Relaxed structures: P-62m Pt2Ge(10-10) on Pnma Cr3C(001)

3 cells of Pt2Ge(10-10) on 2 of Cr3C(001), with [1-210] along [010]; the film is strained by −2.3% and −2.5% in the plane and +4.0% along its normal. The learned potential PET-MAD placed the film on the substrate, for up to three pairs of terminations. DFT then relaxed up to 6 Å on each side of the interface, with the rest of the substrate held and the rest of the film rigid, and the same atoms of each slab alone.

The interface (24 C, 72 Cr, 18 Ge and 36 Pt atoms), relaxed in r2SCAN+rVV10:
150
Lattice="0 6.5582 0 -10.374 0 0 0 0 38.4" pbc="T T F"
C -6.924 4.922 6.782
C -1.737 4.922 6.782
Cr -6.917 0.276 7.583
Cr -1.73 0.276 7.583
C -8.269 1.641 7.614
C -3.082 1.641 7.614
Cr -6.916 3.005 7.582
Cr -1.729 3.005 7.582
Cr -5.294 4.922 7.645
Cr -0.107 4.922 7.645
Cr -7.979 4.92 8.343
Cr -2.792 4.92 8.343
Cr -9.445 0.34 8.406
Cr -4.258 0.34 8.406
Cr -9.445 2.942 8.407
Cr -4.258 2.942 8.407
C -5.8 1.641 8.722
C -0.613 1.641 8.722
C -9.733 4.917 9.473
C -4.546 4.917 9.473
Cr -7.61 1.641 9.731
Cr -2.423 1.641 9.731
Cr -6.148 3.642 9.762
Cr -0.961 3.642 9.762
Cr -6.149 6.196 9.763
Cr -0.962 6.196 9.763
Cr -10.24 1.639 10.617
Cr -5.053 1.639 10.617
Cr -8.697 3.652 10.626
Cr -3.51 3.652 10.626
Cr -8.699 6.187 10.625
Cr -3.512 6.187 10.625
C -7.11 4.918 11.037
C -1.923 4.918 11.037
C -8.436 1.641 11.606
C -3.249 1.641 11.606
Cr -6.877 0.363 12.036
Cr -1.69 0.363 12.036
Cr -6.877 2.916 12.036
Cr -1.69 2.916 12.036
Cr -5.316 4.919 12.011
Cr -0.129 4.919 12.011
Cr -9.47 0.363 12.843
Cr -4.283 0.363 12.843
Cr -9.47 2.916 12.843
Cr -4.283 2.916 12.843
Cr -7.91 4.919 12.868
Cr -2.723 4.919 12.868
C -5.841 1.64 13.239
C -0.654 1.64 13.239
C -9.72 4.919 13.875
C -4.533 4.919 13.875
Cr -7.651 1.64 14.246
Cr -2.464 1.64 14.246
Cr -6.091 3.642 14.271
Cr -0.904 3.642 14.271
Cr -6.091 6.195 14.271
Cr -0.904 6.195 14.271
Cr -10.238 1.637 15.103
Cr -5.069 1.635 15.123
Cr -3.487 3.634 15.069
Cr -8.718 3.65 15.077
Cr -8.68 6.198 15.066
Cr -3.498 6.187 15.101
C -7.129 4.92 15.443
C -1.933 4.921 15.475
C -8.447 1.635 16.133
C -3.245 1.615 16.084
Cr -6.9 2.927 16.421
Cr -6.86 0.345 16.516
Cr -1.649 2.858 16.541
Cr -5.319 4.929 16.455
Cr -0.129 4.94 16.469
Cr -1.711 0.371 16.598
Cr -9.502 0.341 17.311
Cr -4.306 0.351 17.343
Cr -9.473 2.943 17.342
Cr -4.18 2.905 17.318
Cr -2.675 4.823 17.349
Cr -7.919 4.935 17.293
C -5.803 1.697 17.552
C -0.68 1.655 17.839
C -9.675 4.911 18.326
C -4.489 4.854 18.256
Cr -7.638 1.528 18.529
Cr -6.097 3.565 18.559
Cr -0.869 3.777 18.806
Cr -0.876 6.206 18.842
Cr -2.494 1.865 18.878
Cr -6.171 5.862 18.91
Cr -3.354 6.228 19.296
Cr -5.149 1.593 19.427
Cr -9.983 1.756 19.522
Cr -8.274 3.79 19.455
Cr -8.663 6.228 19.49
Cr -3.735 3.651 19.743
Pt -6.988 0.832 21.039
Ge -1.75 5.132 21.002
Pt -1.291 2.749 21.137
Pt -6.072 3.484 21.092
Ge -5.038 5.789 21.161
Pt -3.582 1.403 21.329
Pt -0.041 0.213 21.422
Pt -8.909 2.671 21.733
Ge -8.498 5.124 21.701
Pt -3.565 4.241 22.5
Pt -0.191 4.435 23.347
Pt -2.057 6.555 23.343
Pt -5.215 0.098 23.421
Ge -6.917 1.993 23.406
Ge -0.316 1.88 23.471
Pt -8.712 0.217 23.606
Ge -3.552 2.057 23.649
Pt -6.992 4.481 23.594
Pt -8.813 2.869 25.055
Pt -5.285 2.962 25.123
Pt -1.852 3.003 25.141
Ge -8.773 5.247 25.522
Ge -5.295 5.332 25.51
Ge -1.795 5.365 25.46
Pt -7 0.73 25.798
Pt -3.566 0.705 25.788
Pt -0.151 0.733 25.797
Pt -7.034 3.955 27.208
Pt -3.576 3.955 27.208
Pt -0.118 3.955 27.208
Ge -8.746 1.968 27.37
Ge -5.288 1.968 27.37
Ge -1.83 1.968 27.37
Pt -8.769 6.183 27.801
Pt -5.311 6.183 27.801
Pt -1.853 6.183 27.801
Pt -8.77 3.254 29.381
Pt -5.312 3.254 29.381
Pt -1.854 3.254 29.381
Ge -7.038 5.128 29.477
Ge -3.58 5.128 29.477
Ge -0.122 5.128 29.477
Pt -7.042 1.011 29.815
Pt -3.584 1.011 29.815
Pt -0.126 1.011 29.815
Pt -8.77 5.648 31.208
Pt -5.312 5.648 31.208
Pt -1.854 5.648 31.208
Ge -8.769 1.579 31.612
Ge -5.311 1.579 31.612
Ge -1.853 1.579 31.612
Pt -7.042 3.375 31.568
Pt -3.584 3.375 31.568
Pt -0.126 3.375 31.568

The strained slab of P-62m Pt2Ge(10-10) alone (18 Ge and 36 Pt atoms), relaxed in r2SCAN+rVV10:
54
Lattice="0 6.5582 0 -10.374 0 0 0 0 24" pbc="T T F"
Ge -8.678 4.843 6.839
Ge -5.22 4.843 6.838
Ge -1.762 4.843 6.839
Pt -6.949 0.067 6.973
Pt -3.491 0.067 6.973
Pt -0.033 0.067 6.974
Pt -8.678 2.38 7.264
Pt -5.22 2.38 7.264
Pt -1.761 2.38 7.265
Pt -6.949 4.298 8.681
Pt -3.491 4.298 8.682
Pt -0.032 4.298 8.682
Ge -6.949 1.788 8.96
Ge -3.491 1.788 8.96
Ge -0.033 1.788 8.961
Pt -8.678 6.488 9.193
Pt -5.22 6.488 9.193
Pt -1.762 6.488 9.193
Pt -8.677 2.831 10.576
Pt -5.22 2.831 10.576
Pt -1.762 2.831 10.576
Ge -8.675 5.147 11.144
Ge -5.216 5.147 11.144
Ge -1.759 5.147 11.144
Pt -6.947 0.69 11.374
Pt -3.49 0.69 11.373
Pt -0.032 0.69 11.373
Pt -6.949 3.908 12.749
Pt -3.491 3.908 12.749
Pt -0.033 3.908 12.749
Ge -8.661 1.921 12.912
Ge -5.203 1.921 12.912
Ge -1.745 1.921 12.912
Pt -8.684 6.136 13.342
Pt -5.226 6.136 13.342
Pt -1.768 6.136 13.342
Pt -8.685 3.207 14.922
Pt -5.227 3.207 14.922
Pt -1.769 3.207 14.922
Ge -6.953 5.081 15.018
Ge -3.495 5.081 15.018
Ge -0.037 5.081 15.018
Pt -6.957 0.964 15.356
Pt -3.499 0.964 15.356
Pt -0.041 0.964 15.356
Pt -8.684 5.601 16.749
Pt -5.226 5.601 16.749
Pt -1.768 5.601 16.749
Pt -6.957 3.329 17.109
Pt -3.499 3.329 17.109
Pt -0.041 3.329 17.109
Ge -8.684 1.532 17.153
Ge -5.226 1.532 17.153
Ge -1.768 1.532 17.153

The interface (24 C, 72 Cr, 18 Ge and 36 Pt atoms), relaxed in r2SCAN+rVV10:
150
Lattice="0 6.5582 0 -10.374 0 0 0 0 38.4" pbc="T T F"
Cr -5.44 4.919 7.122
Cr -0.253 4.919 7.122
Cr -6.879 0.288 7.228
Cr -1.692 0.288 7.228
C -8.258 1.64 7.171
C -3.071 1.64 7.171
Cr -6.874 2.986 7.225
Cr -1.687 2.986 7.225
Cr -9.439 0.319 7.899
Cr -4.252 0.319 7.899
Cr -9.437 2.961 7.898
Cr -4.25 2.961 7.898
Cr -7.894 4.918 7.872
Cr -2.707 4.918 7.872
C -5.769 1.641 8.285
C -0.582 1.641 8.285
C -9.695 4.918 8.881
C -4.508 4.918 8.881
Cr -7.613 1.644 9.259
Cr -2.426 1.644 9.259
Cr -6.126 3.663 9.304
Cr -0.939 3.663 9.304
Cr -6.128 6.178 9.304
Cr -0.941 6.178 9.304
Cr -10.218 1.641 10.143
Cr -5.031 1.641 10.143
Cr -8.708 3.673 10.143
Cr -3.521 3.673 10.143
Cr -8.707 6.168 10.139
Cr -3.52 6.168 10.139
C -7.114 4.92 10.578
C -1.927 4.92 10.578
C -8.434 1.641 11.138
C -3.247 1.641 11.138
Cr -6.865 0.384 11.537
Cr -1.678 0.384 11.537
Cr -6.866 2.897 11.539
Cr -1.679 2.897 11.539
Cr -5.335 4.921 11.568
Cr -0.148 4.921 11.568
Cr -9.47 0.363 12.384
Cr -4.283 0.363 12.384
Cr -9.47 2.916 12.384
Cr -4.283 2.916 12.384
Cr -7.91 4.919 12.409
Cr -2.723 4.919 12.409
C -5.841 1.64 12.78
C -0.654 1.64 12.78
C -9.72 4.919 13.416
C -4.533 4.919 13.416
Cr -7.651 1.64 13.787
Cr -2.464 1.64 13.787
Cr -6.091 3.642 13.812
Cr -0.904 3.642 13.812
Cr -6.091 6.195 13.812
Cr -0.904 6.195 13.812
Cr -10.247 1.642 14.647
Cr -5.045 1.639 14.638
Cr -8.687 3.645 14.636
Cr -3.502 3.653 14.628
Cr -8.69 6.187 14.639
Cr -3.506 6.186 14.631
C -7.133 4.915 15.027
C -1.944 4.922 15.031
C -8.447 1.623 15.619
C -3.243 1.642 15.655
Cr -1.671 0.365 16.009
Cr -1.669 2.917 16.009
Cr -5.332 4.918 15.998
Cr -0.131 4.918 16.004
Cr -6.863 0.382 16.057
Cr -6.87 2.858 16.075
Cr -4.303 0.36 16.83
Cr -4.291 2.922 16.839
Cr -9.454 0.357 16.863
Cr -9.404 2.889 16.895
Cr -7.939 4.9 16.89
Cr -2.772 4.926 16.894
C -0.654 1.645 17.212
C -5.875 1.629 17.336
C -9.8 4.91 17.841
C -4.616 4.871 17.875
Cr -2.549 1.614 18.096
Cr -0.919 3.623 18.245
Cr -6.125 3.603 18.266
Cr -6.075 6.204 18.303
Cr -0.966 6.232 18.284
Cr -7.704 1.674 18.419
C -7.33 4.921 18.866
C -2.139 4.894 18.877
Cr -3.471 3.566 19.028
Cr -8.707 6.222 18.983
Cr -3.547 6.199 19.041
Cr -10.272 1.633 19.055
Cr -4.914 1.673 19.093
Cr -8.726 3.618 19.143
Pt -1.898 1.065 20.564
Pt -6.656 2.692 20.679
Ge -0.143 5.811 20.758
Pt -5.569 0.115 20.932
Pt -8.854 1.257 21.042
Pt -0.263 3.398 20.957
Ge -7.439 5.039 21.202
Ge -3.662 5.133 21.267
Pt -3.958 2.671 21.368
Pt -5.579 4.495 22.935
Pt -0.384 0.214 22.999
Ge -2.028 2.063 22.989
Pt -9.072 4.531 23.04
Pt -2.05 4.511 22.991
Ge -5.668 2.001 23.115
Pt -7.301 0.18 23.178
Pt -3.808 0.275 23.193
Ge -9.035 2.116 23.261
Pt -3.841 3.017 24.71
Pt -7.277 3.058 24.77
Pt -0.421 3.079 24.774
Ge -0.444 5.455 25.115
Ge -7.347 5.402 25.186
Ge -3.845 5.38 25.158
Pt -9.062 0.825 25.43
Pt -2.101 0.843 25.415
Pt -5.575 0.831 25.468
Pt -9.039 4.055 26.854
Pt -5.581 4.055 26.854
Pt -2.123 4.055 26.854
Ge -7.293 2.068 27.017
Ge -3.835 2.068 27.017
Ge -0.377 2.068 27.017
Pt -7.316 6.283 27.447
Pt -3.858 6.283 27.447
Pt -0.4 6.283 27.447
Pt -7.317 3.354 29.027
Pt -3.859 3.354 29.027
Pt -0.401 3.354 29.027
Ge -9.043 5.228 29.123
Ge -5.585 5.228 29.123
Ge -2.127 5.228 29.123
Pt -9.047 1.111 29.461
Pt -5.589 1.111 29.461
Pt -2.131 1.111 29.461
Pt -7.317 5.748 30.854
Pt -3.859 5.748 30.854
Pt -0.401 5.748 30.854
Pt -9.047 3.476 31.214
Pt -5.589 3.476 31.214
Pt -2.131 3.476 31.214
Ge -7.316 1.679 31.258
Ge -3.858 1.679 31.258
Ge -0.4 1.679 31.258

The interface (24 C, 72 Cr, 18 Ge and 36 Pt atoms), relaxed in r2SCAN+rVV10:
150
Lattice="0 6.5582 0 -10.374 0 0 0 0 38.4" pbc="T T F"
Cr -5.427 4.915 7.011
Cr -0.24 4.915 7.011
Cr -7.024 0.307 7.147
Cr -1.837 0.307 7.147
Cr -7.001 3 7.133
Cr -1.814 3 7.133
Cr -7.908 4.921 7.717
Cr -2.721 4.921 7.717
Cr -9.389 0.366 7.83
Cr -4.202 0.366 7.83
Cr -9.376 2.911 7.825
Cr -4.189 2.911 7.825
C -5.809 1.646 8.167
C -0.622 1.646 8.167
C -9.692 4.917 8.749
C -4.505 4.917 8.749
Cr -6.108 3.642 9.141
Cr -0.921 3.642 9.141
Cr -6.111 6.196 9.139
Cr -0.924 6.196 9.139
Cr -7.614 1.641 9.193
Cr -2.427 1.641 9.193
Cr -8.701 3.676 10.019
Cr -3.514 3.676 10.019
Cr -8.702 6.162 10.017
Cr -3.515 6.162 10.017
Cr -10.228 1.639 10.052
Cr -5.041 1.639 10.052
C -7.095 4.919 10.436
C -1.908 4.919 10.436
C -8.435 1.641 11.045
C -3.248 1.641 11.045
Cr -6.86 0.372 11.427
Cr -1.673 0.372 11.427
Cr -6.861 2.909 11.428
Cr -1.674 2.909 11.428
Cr -5.335 4.921 11.44
Cr -0.148 4.921 11.44
Cr -9.47 0.363 12.264
Cr -4.283 0.363 12.264
Cr -9.47 2.916 12.264
Cr -4.283 2.916 12.264
Cr -7.91 4.919 12.289
Cr -2.723 4.919 12.289
C -5.841 1.64 12.661
C -0.654 1.64 12.661
C -9.72 4.919 13.296
C -4.533 4.919 13.296
Cr -7.651 1.64 13.667
Cr -2.464 1.64 13.667
Cr -6.091 3.642 13.693
Cr -0.904 3.642 13.693
Cr -6.091 6.195 13.693
Cr -0.904 6.195 13.693
Cr -10.232 1.636 14.522
Cr -5.051 1.64 14.524
Cr -8.688 3.65 14.51
Cr -3.512 3.653 14.511
Cr -8.688 6.186 14.508
Cr -3.515 6.186 14.514
C -7.136 4.92 14.911
C -1.955 4.921 14.905
C -8.425 1.637 15.549
C -3.247 1.641 15.552
Cr -6.854 0.36 15.894
Cr -1.675 0.367 15.883
Cr -6.857 2.92 15.903
Cr -1.668 2.922 15.874
Cr -5.345 4.913 15.928
Cr -0.145 4.91 15.89
Cr -9.471 0.345 16.722
Cr -4.3 0.326 16.72
Cr -9.472 2.936 16.726
Cr -4.293 2.931 16.73
Cr -7.957 4.921 16.788
Cr -2.796 4.918 16.767
C -5.855 1.648 17.102
C -0.658 1.634 17.088
C -9.806 4.871 17.774
C -4.622 4.974 17.837
Cr -2.526 1.665 17.949
Cr -7.736 1.633 17.966
Cr -0.957 3.586 18.116
Cr -0.926 6.188 18.119
Cr -6.126 3.651 18.201
Cr -6.158 6.247 18.158
C -2.151 4.897 18.686
C -7.373 4.924 18.777
Cr -5.066 1.641 18.917
Cr -10.341 1.634 18.962
Cr -8.729 3.598 18.965
Cr -3.556 3.644 19.006
Cr -8.779 6.205 18.989
Cr -3.422 6.268 18.977
C -8.62 1.66 19.712
C -3.302 1.656 19.719
Pt -6.931 0.919 20.472
Pt -1.741 2.576 20.561
Pt -0.789 0.014 20.805
Pt -5.466 3.192 20.908
Pt -4.314 0.67 21.247
Ge -2.786 4.949 21.173
Ge -9.309 5.048 21.187
Ge -6.138 5.364 21.35
Pt -9.46 2.591 21.367
Pt -0.888 4.43 22.751
Pt -7.769 4.505 23.049
Ge -0.9 2.017 23.132
Pt -4.292 4.58 23.121
Pt -9.545 0.207 23.184
Pt -2.476 0.188 23.231
Ge -7.791 2.033 23.191
Pt -6.09 0.28 23.338
Ge -4.269 2.13 23.259
Pt -9.572 3.108 24.797
Pt -6.074 3.071 24.808
Pt -2.518 3.106 24.811
Ge -9.568 5.457 25.25
Ge -6.133 5.42 25.299
Ge -2.682 5.45 25.267
Pt -7.839 0.9 25.521
Pt -4.309 0.936 25.539
Pt -0.869 0.877 25.526
Pt -7.8 4.126 26.935
Pt -4.342 4.126 26.935
Pt -0.884 4.126 26.935
Ge -9.512 2.139 27.098
Ge -6.054 2.139 27.098
Ge -2.596 2.139 27.098
Pt -9.534 6.353 27.528
Pt -6.076 6.353 27.528
Pt -2.618 6.353 27.528
Pt -9.535 3.425 29.108
Pt -6.077 3.425 29.108
Pt -2.619 3.425 29.108
Ge -7.803 5.299 29.204
Ge -4.345 5.299 29.204
Ge -0.887 5.299 29.204
Pt -7.807 1.182 29.543
Pt -4.349 1.182 29.543
Pt -0.891 1.182 29.543
Pt -9.535 5.819 30.935
Pt -6.077 5.819 30.935
Pt -2.619 5.819 30.935
Ge -9.534 1.75 31.339
Ge -6.077 1.75 31.339
Ge -2.619 1.75 31.339
Pt -7.808 3.546 31.295
Pt -4.349 3.546 31.295
Pt -0.891 3.546 31.295
